Relaxed structures: Fm-3m BaF2(110) on P21/m TiS3(001)

2 cells of BaF2(110) on 3 of TiS3(001), with [001] along [1-10]; the film is strained by −0.8% and −4.2% in the plane and +2.4% along its normal. The learned potential PET-MAD placed the film on the substrate, for up to three pairs of terminations. DFT then relaxed up to 6 Å on each side of the interface, with the rest of the substrate held and the rest of the film rigid, and the same atoms of each slab alone.

The interface (18 Ba, 36 F, 54 S and 18 Ti atoms), relaxed in r2SCAN+rVV10:
126
Lattice="3.4028 4.9879 0 -6.8057 4.9879 0 0 0 57.6" pbc="T T F"
S -2.558 1.92 6.867
S 0.845 1.92 6.867
S -5.95 4.876 6.863
S -2.547 4.876 6.863
S 0.856 4.876 6.863
S -2.558 6.908 6.867
Ti -0.851 0.904 8.363
Ti -4.253 5.892 8.363
Ti -0.85 5.892 8.363
S -4.253 3.399 9.263
S -0.85 3.399 9.263
S -4.253 8.387 9.263
S -5.954 5.888 10.126
S -2.551 5.888 10.126
S 0.852 5.888 10.126
Ti -2.552 3.394 11.022
Ti 0.851 3.394 11.022
Ti -2.552 8.382 11.022
S -0.851 2.369 12.511
S -4.253 4.398 12.538
S -0.851 4.398 12.538
S 2.552 4.398 12.538
S -4.253 7.357 12.511
S -0.851 7.357 12.511
S -2.552 3.06 15.6
S 0.851 3.06 15.6
S -5.955 6.018 15.573
S -2.552 6.018 15.573
S 0.851 6.018 15.573
S -2.552 8.047 15.6
Ti -0.851 2.034 17.089
Ti -4.253 7.022 17.089
Ti -0.851 7.022 17.089
S -4.253 4.532 17.986
S -0.851 4.532 17.986
S 2.552 4.532 17.986
S -2.552 2.034 18.862
S 0.851 2.034 18.862
S -2.552 7.022 18.862
Ti -5.955 4.531 19.759
Ti -2.552 4.531 19.759
Ti 0.851 4.531 19.759
S -4.253 3.506 21.248
S -0.851 3.506 21.248
S -4.253 8.494 21.248
S -4.253 5.535 21.275
S -0.851 5.535 21.275
S 2.552 5.535 21.275
S -2.552 2.167 24.309
S 0.851 2.167 24.309
S -2.552 4.196 24.337
S 0.851 4.196 24.337
S -2.552 7.155 24.309
S -2.552 9.184 24.337
Ti -4.253 3.171 25.826
Ti -0.851 3.171 25.826
Ti -4.253 8.159 25.826
S -0.855 0.678 26.717
S -4.249 5.667 26.718
S -0.851 5.666 26.723
S -2.552 3.17 27.597
S 0.851 3.17 27.595
S -2.553 8.158 27.595
Ti -5.955 5.665 28.482
Ti -2.549 5.672 28.496
Ti 0.847 5.656 28.495
S -0.853 1.693 29.973
S -4.254 4.642 29.968
S -0.853 4.646 30.006
S 2.553 4.644 29.99
S -4.255 6.678 30
S -0.849 6.678 30.005
F -3.386 5.557 32.94
F 1.666 5.656 32.938
Ba -2.561 3.113 33.006
F 0.01 3.055 32.958
Ba -5.964 5.605 33.048
F -1.728 8.156 32.955
F -1.768 4.327 35.142
Ba 0.838 4.358 35.091
Ba -2.557 6.85 35.091
F 0.05 6.881 35.14
F -5.163 6.824 35.159
F -3.362 9.372 35.158
Ba -2.561 3.109 37.39
F 0.043 3.129 37.362
Ba -5.964 5.603 37.398
F -3.358 5.622 37.363
F 1.638 5.584 37.363
F -1.763 8.076 37.362
F -1.756 4.338 39.608
Ba 0.842 4.355 39.608
F -5.159 6.832 39.608
Ba -2.561 6.849 39.608
F 0.036 6.868 39.609
F -3.367 9.362 39.609
Ba -2.561 3.108 41.836
F 0.036 3.127 41.837
Ba -5.964 5.602 41.836
F -3.367 5.621 41.837
F 1.647 5.585 41.837
F -1.756 8.079 41.837
F -1.756 4.338 44.065
Ba 0.842 4.355 44.064
F -5.159 6.832 44.065
Ba -2.561 6.849 44.064
F 0.036 6.868 44.065
F -3.367 9.362 44.065
Ba -2.562 3.108 46.285
F 0.045 3.132 46.313
Ba -5.965 5.602 46.285
F -3.357 5.626 46.313
F 1.639 5.584 46.313
F -1.764 8.078 46.313
F -1.763 4.33 48.523
F -5.166 6.824 48.523
F 0.045 6.88 48.526
F -3.358 9.374 48.526
Ba 0.841 4.356 48.595
Ba -2.562 6.85 48.595
Ba -2.561 3.108 50.646
Ba -5.964 5.602 50.646
F -0.004 3.039 50.724
F -3.407 5.533 50.724
F 1.688 5.672 50.734
F -1.714 8.165 50.734

The strained slab of Fm-3m BaF2(110) alone (18 Ba and 36 F atoms), relaxed in r2SCAN+rVV10:
54
Lattice="3.4028 4.9879 0 -6.8057 4.9879 0 0 0 32" pbc="T T F"
F -0.007 3.03 7.114
F -3.411 5.523 7.111
F 1.686 5.663 7.101
F -1.716 8.157 7.103
Ba -2.563 3.098 7.188
Ba -5.966 5.594 7.191
Ba 0.837 4.346 9.243
Ba -2.564 6.839 9.241
F -1.766 4.321 9.314
F -5.168 6.814 9.315
F 0.04 6.87 9.312
F -3.362 9.364 9.313
F 0.043 3.122 11.526
F -3.36 5.616 11.527
F 1.635 5.574 11.527
F -1.767 8.068 11.526
Ba -2.565 3.098 11.553
Ba -5.968 5.592 11.553
F -1.76 4.327 13.773
Ba 0.838 4.344 13.773
F -5.163 6.821 13.773
Ba -2.565 6.838 13.773
F 0.032 6.857 13.774
F -3.37 9.351 13.774
Ba -2.565 3.097 16.001
F 0.032 3.116 16.002
Ba -5.968 5.591 16.001
F -3.37 5.61 16.002
F 1.643 5.574 16.002
F -1.76 8.068 16.002
F -1.76 4.327 18.23
Ba 0.838 4.344 18.23
F -5.163 6.821 18.23
Ba -2.565 6.838 18.23
F 0.032 6.857 18.23
F -3.37 9.351 18.23
Ba -2.566 3.097 20.45
F 0.042 3.121 20.478
Ba -5.968 5.591 20.45
F -3.361 5.615 20.478
F 1.635 5.572 20.478
F -1.768 8.066 20.478
F -1.767 4.319 22.688
F -5.17 6.812 22.688
F 0.041 6.869 22.691
F -3.362 9.363 22.691
Ba 0.837 4.345 22.76
Ba -2.566 6.839 22.76
Ba -2.565 3.097 24.811
Ba -5.968 5.591 24.811
F -0.008 3.027 24.889
F -3.411 5.521 24.889
F 1.685 5.66 24.899
F -1.718 8.154 24.899
